Relaxed structures: Ia-3 Dy2O3(110) on R-3m RbDyO2(10-14)

2 cells of Dy2O3(110) on 6 of RbDyO2(10-14), with [001] along [1-210]; the film is strained by +1.9% and −1.6% in the plane and +0.1% along its normal. The learned potential PET-MAD placed the film on the substrate, for up to three pairs of terminations. DFT then relaxed up to 6 Å on each side of the interface, with the rest of the substrate held and the rest of the film rigid, and the same atoms of each slab alone.

The interface (128 Dy, 216 O and 48 Rb atoms), relaxed in r2SCAN+rVV10:
392
Lattice="10.3993 0 0 0 15.2262 0 0 0 51.2" pbc="T T F"
Rb 1.742 4.134 6.72
Rb 5.208 4.134 6.72
Rb 8.674 4.134 6.72
Rb 1.742 11.747 6.72
Rb 5.208 11.747 6.72
Rb 8.674 11.747 6.72
O 3.462 6.509 7.008
O 6.929 6.509 7.008
O 10.395 6.509 7.008
O 3.462 14.122 7.008
O 6.929 14.122 7.008
O 10.395 14.122 7.008
Dy 1.731 0.283 7.269
Dy 5.197 0.283 7.269
Dy 8.664 0.283 7.269
Dy 1.731 7.896 7.269
Dy 5.197 7.896 7.269
Dy 8.664 7.896 7.269
O 3.464 1.851 7.376
O 6.93 1.851 7.376
O 10.397 1.851 7.376
O 3.464 9.465 7.376
O 6.93 9.465 7.376
O 10.397 9.465 7.376
O 1.732 0.466 9.444
O 5.198 0.466 9.444
O 8.665 0.466 9.444
O 1.732 8.079 9.444
O 5.198 8.079 9.444
O 8.665 8.079 9.444
Dy 3.465 2.004 9.652
Dy 6.932 2.004 9.652
Dy 10.398 2.004 9.652
Rb 0.003 5.701 9.657
Rb 3.469 5.701 9.657
Rb 6.936 5.701 9.657
Dy 3.465 9.617 9.652
Dy 6.932 9.617 9.652
Dy 10.398 9.617 9.652
Rb 0.003 13.315 9.657
Rb 3.469 13.315 9.657
Rb 6.936 13.315 9.657
O 1.732 3.46 9.937
O 5.198 3.46 9.937
O 8.665 3.46 9.937
O 1.732 11.073 9.937
O 5.198 11.073 9.937
O 8.665 11.073 9.937
O 0 2.028 11.99
O 3.466 2.028 11.99
O 6.933 2.028 11.99
O 0 9.642 11.99
O 3.466 9.642 11.99
O 6.933 9.642 11.99
Dy 1.733 3.528 12.239
Dy 5.2 3.528 12.239
Dy 8.666 3.528 12.239
Rb 1.733 7.334 12.239
Rb 5.2 7.334 12.239
Rb 8.666 7.334 12.239
Dy 1.733 11.141 12.239
Dy 5.2 11.141 12.239
Dy 8.666 11.141 12.239
Rb 1.733 14.948 12.239
Rb 5.2 14.948 12.239
Rb 8.666 14.948 12.239
O 0 5.027 12.489
O 3.466 5.027 12.489
O 6.933 5.027 12.489
O 0 12.64 12.489
O 3.466 12.64 12.489
O 6.933 12.64 12.489
O 1.733 3.607 14.544
O 5.2 3.607 14.544
O 8.666 3.607 14.544
O 1.733 11.22 14.544
O 5.2 11.22 14.544
O 8.666 11.22 14.544
Rb 0 1.3 14.793
Rb 3.466 1.3 14.793
Rb 6.933 1.3 14.793
Dy 0 5.106 14.793
Dy 3.466 5.106 14.793
Dy 6.933 5.106 14.793
Rb 0 8.913 14.793
Rb 3.466 8.913 14.793
Rb 6.933 8.913 14.793
Dy 0 12.719 14.793
Dy 3.466 12.719 14.793
Dy 6.933 12.719 14.793
O 1.733 6.606 15.043
O 5.2 6.606 15.043
O 8.666 6.606 15.043
O 1.733 14.219 15.043
O 5.2 14.219 15.043
O 8.666 14.219 15.043
O 0 5.185 17.097
O 3.466 5.185 17.097
O 6.933 5.185 17.097
O 0 12.798 17.097
O 3.466 12.798 17.097
O 6.933 12.798 17.097
Rb 1.733 2.878 17.347
Rb 5.2 2.878 17.347
Rb 8.666 2.878 17.347
Dy 1.733 6.685 17.347
Dy 5.2 6.685 17.347
Dy 8.666 6.685 17.347
Rb 1.733 10.491 17.347
Rb 5.2 10.491 17.347
Rb 8.666 10.491 17.347
Dy 1.733 14.298 17.347
Dy 5.2 14.298 17.347
Dy 8.666 14.298 17.347
O 0 0.571 17.596
O 3.466 0.571 17.596
O 6.933 0.571 17.596
O 0 8.184 17.596
O 3.466 8.184 17.596
O 6.933 8.184 17.596
O 1.733 6.763 19.651
O 5.2 6.763 19.651
O 8.666 6.763 19.651
O 1.733 14.377 19.651
O 5.2 14.377 19.651
O 8.666 14.377 19.651
Dy 0 0.65 19.9
Dy 3.466 0.65 19.9
Dy 6.933 0.65 19.9
Rb 0 4.456 19.9
Rb 3.466 4.456 19.9
Rb 6.933 4.456 19.9
Dy 0 8.263 19.9
Dy 3.466 8.263 19.9
Dy 6.933 8.263 19.9
Rb 0 12.069 19.9
Rb 3.466 12.069 19.9
Rb 6.933 12.069 19.9
O 1.733 2.149 20.15
O 5.2 2.149 20.15
O 8.666 2.149 20.15
O 1.733 9.762 20.15
O 5.2 9.762 20.15
O 8.666 9.762 20.15
O 3.42 8.357 22.146
O 0.06 0.727 22.194
O 3.493 0.721 22.218
O 6.978 0.723 22.183
O 10.345 8.334 22.21
O 6.901 8.351 22.176
Rb 5.236 5.99 22.323
Dy 5.255 2.218 22.422
Dy 5.13 9.846 22.395
Rb 5.16 13.67 22.385
Dy 1.79 2.196 22.489
Dy 8.742 2.219 22.474
Rb 1.705 6.014 22.472
Rb 8.671 6.045 22.55
Dy 1.661 9.825 22.493
Dy 8.617 9.81 22.474
Rb 8.703 13.646 22.484
O 7.033 3.692 22.627
Rb 1.756 13.669 22.603
O 3.483 3.698 22.66
O 3.352 11.3 22.682
O 6.904 11.324 22.669
O 10.31 11.288 22.849
O 0.106 3.709 22.854
O 5.114 9.917 24.633
O 5.299 2.304 24.664
O 8.789 2.314 24.75
Rb 3.519 7.583 24.728
Rb 7.019 0.063 24.889
Dy 7 3.763 24.942
Dy 3.702 3.916 24.925
O 5.396 5.262 24.908
Rb 6.67 7.622 24.894
O 1.648 9.858 24.897
Dy 6.673 11.499 24.871
O 8.469 9.851 25.007
Dy 3.414 11.349 24.991
O 5.021 12.889 24.966
O 1.907 2.297 25.063
Dy 0.068 3.83 25.147
Rb 10.364 7.621 25.168
Dy 10.264 11.421 25.174
O 8.432 12.874 25.234
Rb 0.115 15.222 25.15
Rb 3.819 0.073 25.304
O 1.877 5.316 25.269
O 8.735 5.314 25.427
O 1.671 12.801 25.456
O 7.264 3.55 27.171
O 3.644 3.791 27.196
Dy 2.187 2.147 27.337
O 3.687 7.397 27.262
Dy 7.97 9.679 27.278
O 3.352 11.156 27.309
O 9.579 11.306 27.304
O 9.07 15.098 27.276
Dy 7.894 13.274 27.418
O 0.664 3.676 27.493
Dy 7.832 5.637 27.509
Dy 2.307 5.701 27.457
O 6.584 11.301 27.467
O 1.62 0.022 27.58
O 6.957 7.679 27.569
Dy 2.416 13.178 27.555
O 0.942 7.449 27.677
Dy 2.48 9.155 27.707
O 6.357 14.957 27.677
Dy 7.691 1.516 27.792
Dy 5.141 7.266 28.923
O 3.524 1.724 29.118
Dy 4.835 3.701 29.12
Dy 4.877 11.302 29.09
O 4.048 13.397 29.087
Dy 10.352 14.906 29.062
O 6.376 5.359 29.229
O 9.259 5.769 29.159
O 8.829 9.358 29.234
O 1.208 12.926 29.299
O 9.205 1.651 29.438
Dy 10.009 3.707 29.441
O 3.534 5.625 29.398
O 4.038 9.224 29.364
Dy 10.086 11.298 29.417
O 8.816 13.254 29.448
Dy 5.145 0.123 29.489
O 6.338 2.048 29.489
O 1.223 9.703 29.463
Dy 10.361 7.765 29.592
O 1.23 3.609 30.815
O 6.4 11.224 30.776
Dy 7.699 5.872 30.946
O 6.229 7.678 30.933
O 1.104 0.08 30.958
Dy 2.609 13.453 30.966
O 1.584 7.348 31.096
O 6.763 14.956 31.086
Dy 2.627 1.789 31.181
Dy 7.712 1.789 31.211
Dy 2.619 9.407 31.17
Dy 7.719 9.402 31.177
O 3.594 11.453 31.218
O 4.074 3.551 31.349
O 8.734 3.855 31.303
Dy 2.61 5.355 31.388
Dy 7.74 12.954 31.399
O 9.071 7.568 31.502
O 9.179 11.14 31.463
O 3.924 15.191 31.473
Dy 10.364 3.45 32.806
Dy 5.165 11.063 32.806
O 6.265 2.024 32.889
O 6.745 5.523 32.894
O 1.065 9.637 32.889
O 1.545 13.136 32.894
O 9.108 1.477 32.972
Dy 0.309 7.506 33.042
Dy 5.494 7.506 33.042
O 3.909 9.09 32.972
Dy 0.294 15.119 33.042
Dy 5.509 15.119 33.042
O 3.91 5.916 33.113
O 9.109 13.529 33.113
O 1.549 1.868 33.19
O 1.069 5.367 33.195
O 6.748 9.481 33.19
O 6.269 12.98 33.195
Dy 5.165 3.947 33.279
Dy 10.365 11.56 33.279
O 9.113 7.412 34.6
O 3.913 15.025 34.6
Dy 7.756 2.039 34.681
O 9.233 3.853 34.687
Dy 2.556 9.652 34.681
O 4.034 11.466 34.687
O 3.559 3.552 34.828
O 8.759 11.165 34.828
Dy 2.563 5.601 34.913
Dy 7.764 5.6 34.913
Dy 2.565 13.213 34.913
Dy 7.763 13.214 34.913
O 6.767 0.035 35.001
O 1.567 7.649 35.001
Dy 2.573 1.547 35.145
O 6.294 7.347 35.138
Dy 7.773 9.161 35.145
O 1.094 14.96 35.138
O 6.415 3.788 35.226
O 1.215 11.401 35.226
Dy 10.361 7.255 36.547
Dy 5.162 14.868 36.547
O 8.779 1.72 36.637
O 4.058 5.834 36.631
O 3.579 9.333 36.637
O 9.258 13.447 36.631
O 1.219 5.283 36.715
O 6.419 12.896 36.715
Dy 4.819 3.697 36.784
Dy 10.035 3.696 36.784
Dy 4.835 11.309 36.784
Dy 10.019 11.31 36.784
O 4.062 1.564 36.937
O 1.22 2.11 36.854
O 8.782 5.676 36.933
O 9.261 9.177 36.937
O 6.42 9.723 36.854
O 3.582 13.289 36.933
Dy 10.364 0.14 37.02
Dy 5.164 7.753 37.02
O 6.418 3.609 38.342
O 1.218 11.222 38.342
O 6.293 0.045 38.43
Dy 2.574 5.846 38.422
O 1.093 7.658 38.43
Dy 7.774 13.459 38.422
O 6.766 7.359 38.568
O 1.566 14.972 38.568
Dy 2.564 1.795 38.655
Dy 7.765 1.794 38.655
O 3.561 3.844 38.744
Dy 2.565 9.407 38.655
Dy 7.764 9.408 38.655
O 8.76 11.457 38.744
O 9.234 3.544 38.879
Dy 7.754 5.355 38.888
O 4.034 11.157 38.879
Dy 2.554 12.968 38.888
O 3.91 7.593 38.969
O 9.11 15.206 38.969
Dy 5.183 3.448 40.297
Dy 10.382 11.062 40.297
O 1.049 2.03 40.362
O 1.535 5.512 40.381
O 6.248 9.643 40.362
O 6.735 13.125 40.381
O 3.91 1.47 40.455
Dy 0.296 7.511 40.51
Dy 5.505 7.484 40.525
O 9.11 9.083 40.455
Dy 0.305 15.098 40.525
Dy 5.495 15.124 40.51
O 9.116 5.918 40.592
O 3.916 13.531 40.592
O 6.784 1.873 40.702
Dy 10.354 3.964 40.73
O 6.279 5.37 40.67
O 1.584 9.486 40.702
Dy 5.154 11.578 40.73
O 1.079 12.984 40.67
O 3.989 3.845 42.132
O 3.897 7.359 42.114
O 9.188 11.458 42.132
O 9.096 14.973 42.114
Dy 2.52 2.017 42.171
Dy 7.72 9.63 42.171
O 8.762 3.575 42.349
O 3.563 11.188 42.349
O 1.543 0.037 42.466
Dy 2.525 5.593 42.455
Dy 7.762 5.65 42.489
O 6.743 7.65 42.466
Dy 7.724 13.206 42.455
Dy 2.563 13.263 42.489
O 1.051 7.37 42.622
O 6.251 14.983 42.622
Dy 7.774 1.56 42.738
O 1.185 3.767 42.749
Dy 2.574 9.173 42.738
O 6.385 11.38 42.749
O 6.285 5.269 43.998
Dy 5.074 7.159 43.97
O 1.085 12.882 43.998
Dy 10.273 14.772 43.97
O 3.564 1.716 44.082
Dy 9.979 3.692 44.124
O 8.764 9.329 44.082
Dy 4.779 11.305 44.124
Dy 4.803 3.721 44.151
O 9.384 5.815 44.156
Dy 10.003 11.334 44.151
O 4.185 13.428 44.156
Dy 5.045 0.251 44.338
O 9.512 1.596 44.327
O 6.322 2.041 44.291
Dy 10.245 7.864 44.338
O 4.312 9.209 44.327
O 1.123 9.654 44.291
O 3.539 5.592 44.399
O 8.739 13.205 44.399

The strained slab of Ia-3 Dy2O3(110) alone (80 Dy and 120 O atoms), relaxed in r2SCAN+rVV10:
200
Lattice="10.3993 0 0 0 15.2262 0 0 0 30.24" pbc="T T F"
O 3.88 7.382 6.517
O 9.08 14.995 6.517
O 4.023 3.81 6.58
O 9.223 11.423 6.579
Dy 2.587 2.163 6.708
Dy 7.786 9.777 6.708
O 1.797 0.063 6.843
O 8.454 3.554 6.782
O 6.997 7.676 6.843
O 3.255 11.168 6.782
Dy 2.621 5.638 6.885
Dy 7.845 5.614 6.934
Dy 2.646 13.228 6.934
Dy 7.821 13.251 6.885
Dy 7.817 1.462 7.066
O 1.271 3.733 7.149
O 1.153 7.311 7.08
Dy 2.617 9.075 7.066
O 6.471 11.346 7.149
O 6.352 14.924 7.08
Dy 5.243 7.301 8.245
Dy 0.044 14.914 8.245
O 3.597 1.763 8.522
O 6.465 5.332 8.521
O 9.264 5.823 8.487
O 8.796 9.376 8.523
O 1.266 12.945 8.521
O 4.064 13.436 8.487
Dy 4.884 3.706 8.613
Dy 10 3.671 8.562
Dy 4.8 11.284 8.562
Dy 10.084 11.319 8.613
O 9.251 1.544 8.754
O 6.421 2.087 8.752
O 3.635 5.686 8.787
O 4.051 9.157 8.754
O 1.221 9.7 8.752
O 8.835 13.299 8.787
Dy 5.206 0.154 8.866
Dy 0.006 7.767 8.866
O 1.205 3.607 10.191
O 6.404 11.221 10.191
O 1.099 0.056 10.268
Dy 7.779 5.872 10.309
O 6.299 7.669 10.268
Dy 2.579 13.486 10.309
O 1.576 7.351 10.431
O 6.776 14.964 10.431
Dy 2.564 1.807 10.528
Dy 7.775 1.791 10.519
Dy 2.575 9.404 10.519
Dy 7.763 9.421 10.528
O 8.759 3.843 10.584
O 3.56 11.456 10.584
O 4.046 3.554 10.726
Dy 2.563 5.346 10.737
O 9.245 11.168 10.726
Dy 7.763 12.959 10.737
O 9.11 7.586 10.824
O 3.91 15.199 10.824
Dy 10.367 3.452 12.14
Dy 5.167 11.065 12.14
O 6.268 2.026 12.223
O 6.747 5.525 12.229
O 1.068 9.639 12.223
O 1.548 13.138 12.229
O 9.111 1.479 12.307
O 3.911 9.092 12.307
O 3.912 5.918 12.448
Dy 0.312 7.508 12.377
Dy 5.496 7.508 12.377
O 9.112 13.532 12.448
Dy 0.296 15.121 12.377
Dy 5.512 15.121 12.377
O 1.551 1.87 12.525
O 1.071 5.369 12.529
O 6.751 9.483 12.525
O 6.271 12.982 12.529
Dy 5.168 3.949 12.614
Dy 10.367 11.562 12.614
O 9.115 7.414 13.935
O 3.916 15.027 13.935
Dy 7.758 2.041 14.016
O 9.236 3.855 14.022
Dy 2.558 9.655 14.016
O 4.036 11.468 14.022
O 3.562 3.554 14.162
Dy 2.566 5.603 14.248
Dy 7.767 5.602 14.248
O 8.761 11.167 14.162
Dy 2.567 13.215 14.248
Dy 7.765 13.216 14.248
O 6.769 0.037 14.335
O 1.57 7.651 14.335
Dy 2.576 1.55 14.48
O 6.296 7.349 14.473
Dy 7.775 9.163 14.48
O 1.097 14.962 14.473
O 6.418 3.79 14.56
O 1.218 11.403 14.56
Dy 10.364 7.257 15.882
Dy 5.164 14.87 15.882
O 8.781 1.722 15.971
O 1.221 5.285 16.049
O 4.061 5.836 15.965
O 3.582 9.335 15.971
O 6.421 12.898 16.049
O 9.261 13.449 15.965
Dy 4.822 3.699 16.119
Dy 10.037 3.698 16.119
Dy 4.838 11.311 16.119
Dy 10.022 11.312 16.119
O 1.222 2.112 16.188
O 6.422 9.725 16.188
O 4.064 1.566 16.272
O 8.784 5.678 16.268
O 9.264 9.179 16.272
O 3.585 13.291 16.268
Dy 10.367 0.142 16.354
Dy 5.167 7.755 16.354
O 6.42 3.611 17.676
O 1.22 11.224 17.676
O 6.295 0.047 17.764
Dy 2.577 5.848 17.756
O 1.096 7.66 17.764
Dy 7.776 13.461 17.756
O 6.769 7.361 17.902
O 1.569 14.974 17.902
Dy 2.567 1.797 17.99
Dy 7.767 1.796 17.99
Dy 2.568 9.409 17.99
Dy 7.766 9.41 17.99
O 3.563 3.846 18.078
O 8.763 11.459 18.078
O 9.236 3.546 18.214
Dy 7.756 5.357 18.223
O 4.037 11.159 18.214
Dy 2.557 12.97 18.223
O 3.912 7.595 18.303
O 9.112 15.208 18.303
Dy 5.185 3.451 19.632
Dy 10.385 11.064 19.632
O 1.051 2.032 19.696
O 1.538 5.514 19.715
O 6.251 9.646 19.696
O 6.737 13.127 19.715
O 3.912 1.472 19.789
Dy 0.298 7.513 19.844
O 9.112 9.085 19.789
Dy 5.498 15.126 19.844
O 9.118 5.92 19.926
Dy 5.507 7.486 19.859
O 3.919 13.533 19.926
Dy 0.308 15.1 19.859
O 6.786 1.875 20.037
O 6.282 5.372 20.005
O 1.587 9.488 20.037
O 1.082 12.986 20.005
Dy 10.357 3.967 20.065
Dy 5.157 11.58 20.065
O 3.899 7.362 21.448
O 9.099 14.975 21.448
Dy 2.523 2.019 21.505
O 3.991 3.847 21.466
Dy 7.722 9.632 21.505
O 9.191 11.46 21.466
O 8.765 3.577 21.684
O 3.565 11.19 21.684
O 1.546 0.039 21.8
Dy 2.527 5.595 21.789
Dy 7.765 5.652 21.824
O 6.745 7.652 21.8
Dy 7.727 13.208 21.789
Dy 2.565 13.265 21.824
O 1.054 7.372 21.956
O 6.253 14.985 21.956
Dy 7.776 1.562 22.073
O 1.188 3.769 22.083
Dy 2.576 9.175 22.073
O 6.387 11.382 22.083
O 6.287 5.271 23.333
Dy 5.076 7.161 23.304
O 1.088 12.884 23.333
Dy 10.276 14.774 23.304
O 3.566 1.718 23.417
O 8.766 9.332 23.417
Dy 4.806 3.723 23.486
Dy 9.981 3.694 23.458
O 9.387 5.817 23.491
Dy 4.782 11.307 23.458
Dy 10.006 11.336 23.486
O 4.187 13.43 23.491
O 6.325 2.043 23.625
O 1.125 9.656 23.625
Dy 5.047 0.253 23.672
O 9.514 1.598 23.662
O 3.541 5.594 23.733
Dy 10.247 7.866 23.672
O 4.315 9.211 23.662
O 8.741 13.207 23.733
